Relaxed structures from a DFT study of a Mo vacancy near the interface of h-BN on monolayer MoS2

They can include metastable forms and reference structures, such as a clean host or a free molecule. Learned potentials proposed many of the starting structures, and made any amorphous part.

A periodic cell (B126Mo25N126S52, charge -1, net moment 1 μB), relaxed in r2SCAN+rVV10:
329
Lattice="11.4384 0 0 0 19.8119 0 0 0 16.3476" pbc="T T T"
S 9.623 0.645 1.52
S 6.547 1.425 1.524
S 3.48 2.183 1.526
S 0.402 2.88 1.523
S 8.753 3.677 1.531
S 5.7 4.493 1.534
S 2.599 5.209 1.522
S 10.966 5.862 1.53
S 7.953 6.789 1.544
S 4.823 7.527 1.506
S 9.995 9.173 1.529
S 6.945 9.851 1.536
S 3.893 10.591 1.5
S 0.792 11.372 1.514
S 9.137 12.169 1.518
S 6.078 12.892 1.513
S 3.01 13.636 1.525
S 11.363 14.406 1.519
S 8.275 15.176 1.516
S 5.203 15.921 1.519
S 2.131 16.67 1.52
S 10.492 17.432 1.521
S 7.411 18.2 1.52
S 4.336 18.956 1.523
S 1.265 19.693 1.52
S 1.33 8.176 2.055
Mo 7.862 0.153 3.081
Mo 4.79 0.914 3.082
Mo 1.722 1.638 3.082
Mo 10.074 2.401 3.082
Mo 6.992 3.193 3.082
Mo 3.929 3.958 3.082
Mo 0.838 4.644 3.082
Mo 9.252 5.439 3.082
Mo 6.163 6.279 3.081
Mo 3.137 6.943 3.081
Mo 8.32 8.628 3.079
Mo 5.184 9.316 3.078
Mo 2.162 10.194 3.078
Mo 10.45 10.909 3.077
Mo 7.387 11.643 3.077
Mo 4.338 12.368 3.077
Mo 1.241 13.141 3.077
Mo 9.591 13.927 3.077
Mo 6.52 14.66 3.077
Mo 3.45 15.409 3.078
Mo 0.371 16.17 3.078
Mo 8.726 16.937 3.079
Mo 5.653 17.691 3.079
Mo 2.579 18.436 3.08
Mo 10.941 19.196 3.081
S 1.329 8.177 4.103
S 9.623 0.643 4.643
S 6.547 1.424 4.639
S 3.48 2.183 4.638
S 0.402 2.88 4.641
S 8.753 3.678 4.633
S 5.7 4.494 4.63
S 2.599 5.211 4.641
S 10.966 5.863 4.634
S 7.953 6.791 4.617
S 9.995 9.175 4.628
S 6.945 9.853 4.62
S 0.792 11.373 4.641
S 9.137 12.17 4.636
S 6.078 12.892 4.641
S 3.01 13.636 4.63
S 11.363 14.405 4.636
S 8.275 15.174 4.639
S 5.203 15.919 4.637
S 2.131 16.667 4.637
S 10.492 17.43 4.637
S 7.411 18.198 4.639
S 4.336 18.954 4.638
S 1.265 19.691 4.642
S 4.823 7.53 4.654
S 3.892 10.593 4.655
B 0.151 1.277 7.942
N 1.513 1.748 7.939
N 10.499 2.22 7.948
B 1.785 3.164 7.949
N 5.598 9.767 7.948
B 5.871 11.182 7.936
N 7.233 11.654 7.93
N 4.781 12.126 7.945
B 7.505 13.07 7.948
B 5.054 0.332 8.029
N 8.865 0.333 8.014
B 2.603 0.804 7.965
N 6.415 0.804 8.04
N 3.965 1.275 7.992
B 9.138 1.748 7.977
B 6.687 2.219 7.994
B 4.237 2.691 7.97
N 8.048 2.691 7.979
N 5.598 3.162 7.972
N 3.147 3.635 7.959
B 10.773 3.636 7.955
N 0.696 4.107 7.963
B 8.322 4.107 7.962
B 5.871 4.578 7.953
N 9.684 4.578 7.974
N 7.233 5.05 7.954
B 3.419 5.051 7.968
B 0.968 5.523 7.989
N 4.781 5.522 7.96
N 2.33 5.994 7.994
B 9.957 5.994 7.99
B 7.506 6.466 7.96
N 11.318 6.466 8.02
B 5.054 6.937 7.963
N 8.868 6.937 7.99
B 2.603 7.408 7.986
N 6.416 7.409 7.957
B 0.149 7.88 8.008
N 3.964 7.881 7.985
N 1.513 8.352 7.975
B 9.14 8.352 7.99
B 6.689 8.824 7.951
N 10.501 8.823 8.025
B 4.236 9.296 7.972
N 8.05 9.295 7.965
B 1.784 9.768 7.993
N 3.146 10.239 7.989
B 10.772 10.237 8
N 0.695 10.71 8.008
B 8.323 10.709 7.951
N 9.684 11.182 7.975
B 3.419 11.654 7.965
B 0.967 12.125 7.977
N 2.329 12.597 7.966
B 9.955 12.596 7.961
N 11.317 13.069 7.964
B 5.054 13.542 7.957
N 8.866 13.542 7.958
B 2.603 14.013 7.956
N 6.416 14.014 7.968
B 0.151 14.484 7.953
N 3.965 14.485 7.97
N 1.513 14.956 7.951
B 9.138 14.957 7.979
B 6.688 15.429 8.01
N 10.5 15.429 7.967
B 4.238 15.9 8
N 8.049 15.901 8.021
B 1.786 16.372 7.962
N 5.599 16.372 8.04
N 3.148 16.843 7.995
B 10.772 16.844 7.974
N 0.696 17.315 7.96
B 8.321 17.316 8.036
N 9.682 17.787 8.01
B 3.421 18.258 8.007
B 0.968 18.73 7.959
N 2.331 19.201 7.975
B 9.954 19.202 7.992
B 7.504 19.673 8.045
N 11.316 19.673 7.956
B 5.871 17.787 8.059
N 7.232 18.258 8.072
N 4.782 18.729 8.051
N 3.419 11.653 11.25
B 7.232 11.653 11.25
N 0.968 12.125 11.25
B 4.78 12.125 11.25
B 2.329 12.597 11.25
N 9.955 12.597 11.25
N 7.504 13.068 11.25
B 11.317 13.068 11.25
N 5.053 13.54 11.25
B 8.866 13.54 11.25
N 5.053 0.332 11.256
B 8.865 0.332 11.255
N 2.601 0.804 11.256
B 6.414 0.804 11.256
N 0.15 1.276 11.257
B 3.963 1.276 11.257
B 1.512 1.747 11.257
N 9.138 1.748 11.257
N 6.687 2.219 11.257
B 10.499 2.219 11.257
N 4.236 2.691 11.257
B 8.048 2.691 11.257
N 1.784 3.162 11.257
B 5.597 3.163 11.257
B 3.146 3.634 11.257
N 10.772 3.634 11.257
B 0.695 4.106 11.257
N 8.321 4.106 11.257
N 5.87 4.578 11.256
B 9.682 4.578 11.256
N 3.419 5.049 11.256
B 7.231 5.049 11.256
N 0.968 5.521 11.256
B 4.78 5.521 11.256
B 2.329 5.992 11.255
N 9.955 5.993 11.255
N 7.503 6.464 11.255
B 11.316 6.464 11.255
N 5.053 6.936 11.254
B 8.866 6.936 11.254
N 2.602 7.408 11.254
B 6.414 7.408 11.254
N 0.15 7.88 11.253
B 3.963 7.879 11.253
B 1.512 8.351 11.253
N 9.138 8.351 11.253
N 6.687 8.823 11.252
B 10.499 8.823 11.252
N 4.236 9.295 11.252
B 8.049 9.294 11.252
N 1.785 9.766 11.251
B 5.597 9.766 11.251
B 3.146 10.238 11.251
N 10.772 10.238 11.251
B 0.695 10.71 11.251
N 8.321 10.71 11.25
N 5.87 11.181 11.25
B 9.682 11.181 11.25
N 2.602 14.012 11.25
B 6.414 14.012 11.25
N 0.151 14.483 11.25
B 3.963 14.483 11.251
B 1.512 14.955 11.251
N 9.138 14.955 11.251
N 6.687 15.427 11.251
B 10.5 15.427 11.251
N 4.235 15.898 11.252
B 8.049 15.899 11.252
N 1.784 16.37 11.252
B 5.597 16.37 11.252
B 3.146 16.842 11.252
N 10.772 16.842 11.252
B 0.695 17.314 11.253
N 8.321 17.314 11.253
N 5.87 17.785 11.254
B 9.682 17.785 11.253
N 3.418 18.257 11.254
B 7.231 18.257 11.254
N 0.967 18.729 11.255
B 4.78 18.729 11.255
B 2.329 19.201 11.255
N 9.955 19.201 11.255
N 7.504 19.672 11.255
B 11.316 19.672 11.255
B 5.87 17.786 14.448
N 7.231 18.258 14.436
B 5.052 0.332 14.482
N 8.864 0.332 14.497
B 2.602 0.804 14.547
N 6.413 0.803 14.472
N 3.963 1.274 14.521
B 9.136 1.747 14.535
B 6.686 2.218 14.52
B 4.235 2.69 14.544
N 8.047 2.69 14.535
N 5.597 3.162 14.542
N 9.682 4.578 14.539
B 3.418 5.05 14.545
B 0.966 5.522 14.523
N 2.329 5.994 14.518
B 9.956 5.993 14.521
N 11.317 6.465 14.491
B 5.053 6.937 14.546
N 8.866 6.936 14.519
B 2.602 7.408 14.522
B 0.148 7.879 14.499
N 3.962 7.88 14.522
N 1.511 8.352 14.531
B 9.139 8.351 14.515
N 10.5 8.822 14.479
B 4.235 9.295 14.532
N 8.049 9.294 14.538
B 1.783 9.768 14.511
N 3.145 10.239 14.513
B 10.771 10.237 14.502
N 0.694 10.709 14.493
N 9.682 11.181 14.525
B 3.418 11.653 14.536
B 0.966 12.124 14.524
N 2.328 12.596 14.534
B 9.954 12.596 14.539
N 11.316 13.068 14.536
B 5.053 13.541 14.543
N 8.865 13.541 14.541
B 2.601 14.012 14.545
N 6.414 14.014 14.531
B 0.149 14.484 14.548
N 3.963 14.485 14.531
N 1.512 14.956 14.55
B 9.137 14.956 14.522
B 6.687 15.428 14.491
N 10.498 15.428 14.534
B 4.236 15.899 14.503
N 8.048 15.9 14.481
B 1.785 16.371 14.541
N 5.598 16.371 14.463
N 3.147 16.842 14.51
B 10.77 16.843 14.53
N 0.695 17.314 14.545
B 8.319 17.315 14.469
N 9.681 17.787 14.496
B 3.419 18.257 14.501
B 0.967 18.729 14.55
N 4.78 18.729 14.458
N 2.33 19.2 14.535
B 9.953 19.201 14.518
B 7.502 19.672 14.465
B 0.149 1.276 14.57
N 1.512 1.747 14.574
N 10.498 2.219 14.565
B 1.784 3.163 14.565
N 3.146 3.634 14.555
B 10.771 3.636 14.559
N 0.695 4.107 14.551
B 8.321 4.106 14.551
B 5.87 4.578 14.56
N 7.231 5.049 14.558
N 4.78 5.522 14.553
B 7.505 6.465 14.55
N 6.414 7.408 14.551
B 6.687 8.823 14.553
N 5.596 9.767 14.555
B 8.321 10.709 14.55
B 5.869 11.182 14.565
N 7.231 11.654 14.569
N 4.779 12.126 14.555
B 7.504 13.069 14.552
N 11.315 19.672 14.554

A periodic cell (B126Mo25N126S52, charge -2, net moment 2 μB), relaxed in r2SCAN+rVV10:
329
Lattice="11.4384 0 0 0 19.8119 0 0 0 16.3476" pbc="T T T"
S 9.748 0.707 1.52
S 6.674 1.489 1.523
S 3.603 2.252 1.525
S 0.52 2.95 1.522
S 8.881 3.749 1.528
S 5.821 4.557 1.535
S 2.717 5.294 1.533
S 11.1 5.958 1.532
S 8.068 6.848 1.535
S 4.971 7.607 1.495
S 10.162 9.21 1.534
S 7.107 9.91 1.536
S 4.057 10.658 1.489
S 0.936 11.416 1.526
S 9.283 12.22 1.519
S 6.224 12.952 1.516
S 3.147 13.691 1.529
S 0.062 14.459 1.522
S 8.414 15.232 1.519
S 5.337 15.979 1.521
S 2.262 16.728 1.522
S 10.623 17.49 1.522
S 7.541 18.259 1.522
S 4.464 19.019 1.524
S 1.39 19.757 1.521
S 1.49 8.25 2.058
Mo 7.988 0.214 3.08
Mo 4.915 0.979 3.08
Mo 1.843 1.705 3.08
Mo 10.197 2.465 3.08
Mo 7.121 3.256 3.08
Mo 4.049 4.026 3.08
Mo 0.941 4.716 3.079
Mo 9.35 5.519 3.079
Mo 6.291 6.346 3.08
Mo 3.304 7.04 3.08
Mo 8.452 8.656 3.08
Mo 5.344 9.39 3.08
Mo 2.349 10.252 3.08
Mo 10.583 10.952 3.08
Mo 7.537 11.703 3.079
Mo 4.486 12.428 3.08
Mo 1.379 13.195 3.079
Mo 9.73 13.981 3.079
Mo 6.658 14.722 3.079
Mo 3.584 15.468 3.079
Mo 0.504 16.228 3.079
Mo 8.859 16.997 3.08
Mo 5.782 17.752 3.079
Mo 2.707 18.498 3.08
Mo 11.068 19.256 3.08
S 1.492 8.252 4.105
S 9.748 0.706 4.639
S 6.674 1.489 4.636
S 3.603 2.252 4.634
S 0.52 2.951 4.638
S 8.88 3.749 4.632
S 5.82 4.556 4.625
S 2.717 5.293 4.627
S 11.1 5.959 4.626
S 8.068 6.848 4.624
S 10.163 9.21 4.625
S 7.107 9.91 4.623
S 0.937 11.416 4.633
S 9.283 12.22 4.64
S 6.224 12.952 4.643
S 3.147 13.691 4.63
S 0.062 14.459 4.637
S 8.414 15.232 4.64
S 5.337 15.979 4.638
S 2.262 16.728 4.637
S 10.623 17.49 4.637
S 7.541 18.259 4.638
S 4.464 19.019 4.636
S 1.39 19.756 4.639
S 4.972 7.608 4.665
S 4.057 10.659 4.67
B 0.109 1.258 7.935
N 1.471 1.728 7.942
N 10.458 2.2 7.942
B 5.829 4.559 7.944
N 5.556 9.748 7.946
B 5.829 11.162 7.938
N 7.191 11.635 7.944
N 4.739 12.107 7.948
B 0.109 14.464 7.949
N 11.274 19.653 7.946
B 5.011 0.313 8.025
N 8.822 0.313 7.992
B 2.561 0.785 7.968
N 6.372 0.784 8.026
N 3.922 1.255 7.992
B 9.096 1.729 7.96
B 6.645 2.2 7.978
B 4.194 2.672 7.962
N 8.006 2.671 7.967
B 1.743 3.145 7.95
N 5.556 3.143 7.961
N 3.105 3.616 7.958
B 10.731 3.618 7.958
N 0.654 4.088 7.973
B 8.281 4.088 7.96
N 9.642 4.559 7.985
B 3.377 5.032 7.96
N 7.191 5.031 7.958
B 0.925 5.504 7.995
N 4.739 5.503 7.953
N 2.288 5.975 7.994
B 9.915 5.975 8.005
B 7.465 6.446 7.968
N 11.276 6.446 8.037
B 5.013 6.918 7.954
N 8.826 6.917 8.011
B 2.56 7.388 7.977
N 6.374 7.389 7.964
B 0.107 7.86 8.014
N 3.921 7.861 7.972
N 1.47 8.333 7.973
B 9.098 8.332 8.006
B 6.647 8.804 7.956
N 10.459 8.803 8.039
B 4.194 9.276 7.957
N 8.008 9.275 7.982
B 1.742 9.748 7.978
N 3.104 10.219 7.97
B 10.729 10.217 7.998
N 0.653 10.69 7.998
B 8.281 10.689 7.961
N 9.641 11.162 7.984
B 3.377 11.634 7.953
B 0.925 12.104 7.964
N 2.288 12.578 7.958
B 9.913 12.576 7.961
B 7.463 13.05 7.96
N 11.275 13.049 7.959
B 5.012 13.522 7.97
N 8.824 13.522 7.968
B 2.561 13.993 7.96
N 6.374 13.995 7.989
N 3.923 14.466 7.989
N 1.471 14.937 7.959
B 9.096 14.937 7.981
B 6.645 15.409 8.025
N 10.457 15.409 7.965
B 4.195 15.88 8.02
N 8.007 15.881 8.027
B 1.744 16.351 7.972
N 3.106 16.823 8.017
B 10.73 16.824 7.967
N 0.654 17.295 7.963
B 8.278 17.296 8.029
N 9.64 17.767 7.996
B 3.378 18.238 8.019
B 0.926 18.71 7.958
N 2.289 19.181 7.984
B 9.912 19.182 7.973
B 7.461 19.653 8.028
N 5.556 16.352 8.06
B 5.828 17.767 8.065
N 7.189 18.239 8.065
N 4.739 18.709 8.06
N 5.01 0.313 11.254
B 8.823 0.313 11.254
N 2.559 0.784 11.254
B 6.372 0.785 11.254
N 0.108 1.256 11.254
B 3.921 1.257 11.254
B 1.47 1.728 11.254
N 9.095 1.728 11.254
N 6.644 2.2 11.254
B 10.457 2.2 11.254
N 4.193 2.671 11.254
B 8.006 2.672 11.254
N 1.742 3.143 11.254
B 5.555 3.143 11.254
B 3.104 3.615 11.254
N 10.729 3.615 11.254
B 0.653 4.087 11.254
N 8.278 4.087 11.253
N 5.827 4.558 11.254
B 9.64 4.559 11.253
N 3.376 5.029 11.254
B 7.189 5.03 11.253
N 0.925 5.501 11.253
B 4.738 5.502 11.253
B 2.286 5.973 11.253
N 9.912 5.973 11.253
N 7.461 6.445 11.253
B 11.274 6.445 11.253
N 5.01 6.917 11.253
B 8.823 6.917 11.253
N 2.559 7.388 11.253
B 6.372 7.388 11.253
N 0.108 7.86 11.253
B 3.921 7.86 11.253
B 1.469 8.331 11.253
N 9.095 8.332 11.253
N 6.644 8.803 11.253
B 10.457 8.803 11.253
N 4.193 9.275 11.253
B 8.006 9.275 11.253
N 1.742 9.747 11.253
B 5.555 9.746 11.253
B 3.104 10.218 11.253
N 10.729 10.219 11.253
B 0.652 10.69 11.253
N 8.278 10.69 11.253
N 5.827 11.162 11.253
B 9.64 11.162 11.253
N 3.376 11.634 11.253
B 7.189 11.633 11.253
N 0.925 12.106 11.253
B 4.738 12.105 11.253
B 2.287 12.577 11.253
N 9.912 12.577 11.253
N 7.461 13.049 11.253
B 11.274 13.049 11.253
N 5.01 13.52 11.253
B 8.823 13.52 11.253
N 2.559 13.992 11.253
B 6.372 13.992 11.253
N 0.108 14.464 11.253
B 3.921 14.464 11.253
B 1.47 14.935 11.253
N 9.096 14.935 11.253
N 6.644 15.407 11.253
B 10.457 15.407 11.253
N 4.193 15.879 11.253
B 8.006 15.879 11.253
N 1.742 16.351 11.253
B 5.555 16.351 11.253
B 3.104 16.823 11.253
N 10.73 16.823 11.253
B 0.653 17.294 11.253
N 8.279 17.294 11.253
N 5.827 17.766 11.253
B 9.64 17.766 11.253
N 3.376 18.238 11.253
B 7.189 18.238 11.253
N 0.925 18.709 11.253
B 4.738 18.71 11.253
B 2.287 19.181 11.254
N 9.913 19.181 11.254
N 7.461 19.653 11.254
B 11.274 19.653 11.254
N 5.556 16.352 14.447
B 5.828 17.767 14.442
N 7.189 18.238 14.442
N 4.738 18.709 14.447
B 5.01 0.313 14.482
N 8.822 0.313 14.515
B 2.56 0.785 14.54
N 6.372 0.784 14.481
N 3.921 1.255 14.515
B 9.095 1.729 14.547
B 6.644 2.2 14.529
B 4.193 2.672 14.545
N 8.006 2.671 14.54
N 5.555 3.143 14.546
N 3.104 3.615 14.549
B 10.73 3.617 14.549
N 0.654 4.088 14.534
B 8.28 4.088 14.547
N 9.641 4.559 14.521
B 3.376 5.032 14.547
N 7.191 5.03 14.549
B 0.924 5.504 14.512
N 2.287 5.975 14.513
B 9.915 5.974 14.502
B 7.465 6.446 14.538
N 11.276 6.446 14.469
N 8.825 6.917 14.496
B 2.56 7.388 14.53
N 6.374 7.389 14.543
B 0.106 7.86 14.492
N 3.921 7.861 14.535
N 1.47 8.332 14.534
B 9.098 8.332 14.501
N 10.458 8.803 14.467
B 4.194 9.276 14.55
N 8.008 9.275 14.525
B 1.741 9.748 14.529
N 3.103 10.219 14.537
B 10.729 10.217 14.508
N 0.652 10.69 14.509
B 8.28 10.689 14.546
N 9.641 11.162 14.523
B 0.925 12.104 14.543
N 2.287 12.578 14.548
B 9.912 12.576 14.546
B 7.462 13.05 14.546
N 11.274 13.049 14.548
B 5.011 13.522 14.537
N 8.823 13.522 14.538
B 2.56 13.993 14.546
N 6.373 13.995 14.517
N 3.922 14.466 14.518
N 1.471 14.937 14.548
B 9.095 14.937 14.526
B 6.645 15.409 14.482
N 10.457 15.409 14.541
B 4.195 15.88 14.486
N 8.006 15.881 14.479
B 1.743 16.351 14.534
N 3.105 16.823 14.49
B 10.729 16.823 14.54
N 0.653 17.295 14.544
B 8.278 17.296 14.478
N 9.639 17.767 14.511
B 3.377 18.238 14.487
B 0.926 18.71 14.549
N 2.288 19.181 14.523
B 9.912 19.182 14.534
B 7.461 19.653 14.479
B 0.108 1.257 14.572
N 1.471 1.728 14.565
N 10.457 2.2 14.566
B 1.742 3.145 14.557
B 5.829 4.559 14.562
N 4.738 5.503 14.554
B 5.012 6.918 14.553
B 6.647 8.804 14.55
N 5.556 9.747 14.561
B 5.829 11.162 14.569
B 3.376 11.634 14.554
N 7.19 11.635 14.562
N 4.739 12.107 14.559
B 0.108 14.464 14.557
N 11.274 19.653 14.562

A periodic cell (B126Mo25N126S52, charge -3, net moment 1 μB), relaxed in r2SCAN+rVV10:
329
Lattice="11.4384 0 0 0 19.8119 0 0 0 16.3476" pbc="T T T"
S 9.738 0.689 1.52
S 6.665 1.473 1.524
S 3.596 2.235 1.528
S 0.517 2.945 1.524
S 8.879 3.725 1.524
S 5.827 4.55 1.538
S 2.727 5.262 1.519
S 11.092 5.944 1.537
S 8.085 6.847 1.548
S 4.947 7.586 1.506
S 10.137 9.207 1.533
S 7.075 9.908 1.531
S 4.018 10.639 1.497
S 0.915 11.42 1.516
S 9.265 12.205 1.521
S 6.199 12.938 1.515
S 3.13 13.678 1.529
S 0.04 14.448 1.524
S 8.391 15.216 1.519
S 5.317 15.965 1.521
S 2.244 16.713 1.523
S 10.604 17.474 1.523
S 7.525 18.243 1.522
S 4.449 19.003 1.524
S 1.376 19.742 1.52
S 1.461 8.231 2.057
Mo 7.977 0.196 3.08
Mo 4.905 0.961 3.08
Mo 1.83 1.687 3.08
Mo 10.191 2.446 3.08
Mo 7.119 3.238 3.079
Mo 4.052 4.012 3.079
Mo 0.987 4.699 3.08
Mo 9.366 5.478 3.079
Mo 6.292 6.342 3.079
Mo 3.256 6.996 3.079
Mo 8.434 8.684 3.079
Mo 5.319 9.376 3.079
Mo 2.289 10.241 3.079
Mo 10.593 10.969 3.079
Mo 7.511 11.693 3.079
Mo 4.464 12.41 3.079
Mo 1.362 13.185 3.079
Mo 9.704 13.968 3.079
Mo 6.635 14.707 3.079
Mo 3.565 15.455 3.079
Mo 0.485 16.214 3.079
Mo 8.839 16.98 3.08
Mo 5.765 17.736 3.08
Mo 2.691 18.483 3.08
Mo 11.054 19.238 3.08
S 1.461 8.231 4.102
S 9.738 0.689 4.639
S 6.665 1.473 4.635
S 3.596 2.235 4.631
S 0.517 2.945 4.635
S 8.879 3.725 4.636
S 5.827 4.55 4.621
S 2.727 5.262 4.64
S 11.092 5.944 4.622
S 8.085 6.847 4.611
S 10.137 9.207 4.625
S 7.075 9.908 4.628
S 0.915 11.42 4.643
S 9.265 12.205 4.638
S 6.199 12.938 4.644
S 3.13 13.677 4.63
S 0.04 14.447 4.635
S 8.391 15.216 4.64
S 5.317 15.965 4.638
S 2.244 16.713 4.636
S 10.604 17.474 4.636
S 7.524 18.243 4.638
S 4.449 19.003 4.635
S 1.376 19.742 4.639
S 4.947 7.586 4.653
S 4.018 10.639 4.662
B 0.113 1.262 7.934
N 1.476 1.732 7.944
N 10.462 2.204 7.943
B 1.747 3.15 7.948
B 5.834 4.564 7.937
N 4.744 5.507 7.948
B 5.017 6.922 7.947
N 5.561 9.752 7.947
B 5.834 11.166 7.936
N 7.196 11.639 7.944
N 4.744 12.111 7.949
B 0.113 14.468 7.946
N 11.279 19.657 7.949
B 5.016 0.317 8.027
N 8.827 0.317 7.997
B 2.565 0.789 7.968
N 6.377 0.788 8.031
N 3.927 1.259 7.995
B 9.1 1.733 7.96
B 6.65 2.204 7.977
B 4.199 2.676 7.96
N 8.011 2.675 7.968
N 5.56 3.147 7.96
N 3.11 3.619 7.957
B 10.736 3.622 7.954
N 0.659 4.092 7.973
B 8.286 4.092 7.955
N 9.647 4.563 7.983
B 3.381 5.036 7.954
N 7.196 5.035 7.953
B 0.93 5.508 7.99
N 2.292 5.979 7.992
B 9.92 5.979 7.998
B 7.47 6.451 7.959
N 11.281 6.45 8.036
N 8.831 6.921 8.006
B 2.565 7.393 7.975
N 6.379 7.393 7.959
B 0.112 7.864 8.012
N 3.926 7.865 7.972
N 1.475 8.337 7.975
B 9.103 8.336 8
B 6.652 8.808 7.951
N 10.464 8.807 8.04
B 4.199 9.28 7.956
N 8.013 9.279 7.98
B 1.747 9.752 7.979
N 3.109 10.223 7.976
B 10.734 10.22 7.997
N 0.657 10.694 8.001
B 8.286 10.693 7.957
N 9.646 11.166 7.986
B 3.382 11.638 7.953
B 0.93 12.108 7.962
N 2.292 12.582 7.96
B 9.918 12.579 7.959
B 7.467 13.053 7.958
N 11.279 13.053 7.96
B 5.017 13.525 7.967
N 8.829 13.526 7.969
B 2.565 13.996 7.956
N 6.378 13.999 7.989
N 3.928 14.47 7.987
N 1.476 14.941 7.957
B 9.1 14.941 7.979
B 6.65 15.412 8.024
N 10.462 15.413 7.966
B 4.2 15.884 8.017
N 8.011 15.885 8.029
B 1.749 16.355 7.968
N 3.111 16.827 8.016
B 10.734 16.827 7.966
N 0.659 17.299 7.963
B 8.283 17.3 8.03
N 9.644 17.771 8
B 3.383 18.242 8.018
B 0.931 18.714 7.957
N 2.293 19.184 7.986
B 9.917 19.186 7.974
B 7.466 19.658 8.03
N 5.561 16.356 8.061
B 5.833 17.771 8.066
N 7.194 18.243 8.07
N 4.744 18.713 8.063
N 5.015 0.317 11.253
B 8.828 0.318 11.253
N 2.564 0.789 11.253
B 6.377 0.789 11.253
N 0.113 1.26 11.253
B 3.925 1.261 11.254
B 1.474 1.733 11.253
N 9.1 1.732 11.253
N 6.649 2.204 11.253
B 10.462 2.205 11.253
N 4.198 2.676 11.254
B 8.01 2.676 11.253
N 1.747 3.147 11.253
B 5.559 3.148 11.253
B 3.108 3.619 11.253
N 10.734 3.619 11.253
B 0.657 4.091 11.253
N 8.283 4.091 11.253
N 5.832 4.562 11.253
B 9.645 4.563 11.253
N 3.381 5.034 11.253
B 7.193 5.035 11.253
N 0.93 5.505 11.253
B 4.742 5.506 11.253
B 2.291 5.977 11.253
N 9.917 5.977 11.253
N 7.465 6.449 11.253
B 11.278 6.449 11.253
N 5.015 6.921 11.253
B 8.828 6.921 11.253
N 2.564 7.392 11.253
B 6.376 7.392 11.253
N 0.113 7.864 11.253
B 3.925 7.864 11.253
B 1.474 8.336 11.253
N 9.1 8.336 11.253
N 6.649 8.808 11.253
B 10.461 8.807 11.253
N 4.198 9.279 11.253
B 8.011 9.279 11.253
N 1.747 9.751 11.253
B 5.559 9.751 11.253
B 3.108 10.222 11.253
N 10.734 10.223 11.253
B 0.657 10.694 11.253
N 8.283 10.694 11.253
N 5.832 11.166 11.253
B 9.645 11.166 11.253
N 3.381 11.638 11.253
B 7.194 11.637 11.253
N 0.93 12.11 11.253
B 4.742 12.109 11.253
B 2.291 12.581 11.253
N 9.917 12.582 11.253
N 7.466 13.053 11.253
B 11.279 13.053 11.253
N 5.015 13.525 11.253
B 8.828 13.524 11.253
N 2.564 13.996 11.253
B 6.377 13.996 11.253
N 0.113 14.468 11.253
B 3.925 14.468 11.253
B 1.474 14.94 11.253
N 9.1 14.94 11.253
N 6.649 15.412 11.253
B 10.462 15.411 11.253
N 4.198 15.883 11.253
B 8.011 15.883 11.253
N 1.746 16.355 11.253
B 5.56 16.355 11.253
B 3.108 16.827 11.253
N 10.734 16.827 11.253
B 0.657 17.299 11.253
N 8.283 17.299 11.253
N 5.832 17.77 11.253
B 9.645 17.77 11.253
N 3.38 18.242 11.253
B 7.194 18.242 11.253
N 0.929 18.714 11.253
B 4.743 18.714 11.253
B 2.291 19.186 11.253
N 9.917 19.186 11.254
N 7.466 19.657 11.253
B 11.279 19.658 11.253
N 5.561 16.356 14.446
B 5.832 17.77 14.441
N 7.193 18.242 14.437
N 4.743 18.713 14.444
B 5.015 0.317 14.48
N 8.826 0.317 14.51
B 2.565 0.789 14.539
N 6.376 0.788 14.476
N 3.926 1.259 14.512
B 9.1 1.733 14.547
B 6.649 2.204 14.53
B 4.198 2.676 14.547
N 8.01 2.675 14.539
N 5.56 3.147 14.547
N 3.109 3.619 14.549
N 0.659 4.092 14.534
N 9.646 4.563 14.524
B 0.929 5.508 14.517
N 2.292 5.979 14.515
B 9.92 5.979 14.509
B 7.47 6.45 14.547
N 11.28 6.45 14.47
N 8.83 6.921 14.5
B 2.565 7.392 14.532
N 6.379 7.393 14.547
B 0.111 7.864 14.495
N 3.926 7.865 14.535
N 1.475 8.336 14.532
B 9.103 8.336 14.507
N 10.463 8.807 14.466
N 8.012 9.279 14.527
B 1.746 9.752 14.528
N 3.108 10.223 14.531
B 10.734 10.22 14.51
N 0.657 10.694 14.506
B 8.285 10.693 14.549
N 9.646 11.166 14.521
B 0.929 12.108 14.545
N 2.292 12.581 14.547
B 9.917 12.579 14.548
B 7.467 13.053 14.549
N 11.279 13.053 14.547
B 5.016 13.525 14.54
N 8.828 13.526 14.537
N 6.378 13.998 14.517
N 3.927 14.469 14.519
N 1.476 14.94 14.55
B 9.1 14.94 14.528
B 6.65 15.412 14.483
N 10.462 15.413 14.541
B 4.199 15.884 14.489
N 8.011 15.885 14.477
B 1.748 16.355 14.538
N 3.11 16.827 14.491
B 10.734 16.827 14.541
N 0.658 17.299 14.543
B 8.282 17.299 14.477
N 9.644 17.771 14.507
B 3.382 18.242 14.488
N 2.293 19.184 14.521
B 9.916 19.186 14.533
B 7.465 19.657 14.476
B 0.113 1.262 14.572
N 1.475 1.732 14.563
N 10.462 2.204 14.564
B 1.747 3.149 14.559
B 10.735 3.622 14.553
B 8.285 4.092 14.552
B 5.833 4.564 14.57
B 3.381 5.036 14.553
N 7.195 5.034 14.554
N 4.743 5.507 14.559
B 5.017 6.922 14.56
B 6.652 8.808 14.556
B 4.199 9.28 14.551
N 5.56 9.751 14.559
B 5.833 11.166 14.571
B 3.381 11.638 14.554
N 7.195 11.639 14.562
N 4.743 12.111 14.557
B 2.565 13.996 14.55
B 0.113 14.467 14.561
B 0.93 18.714 14.55
N 11.278 19.657 14.558
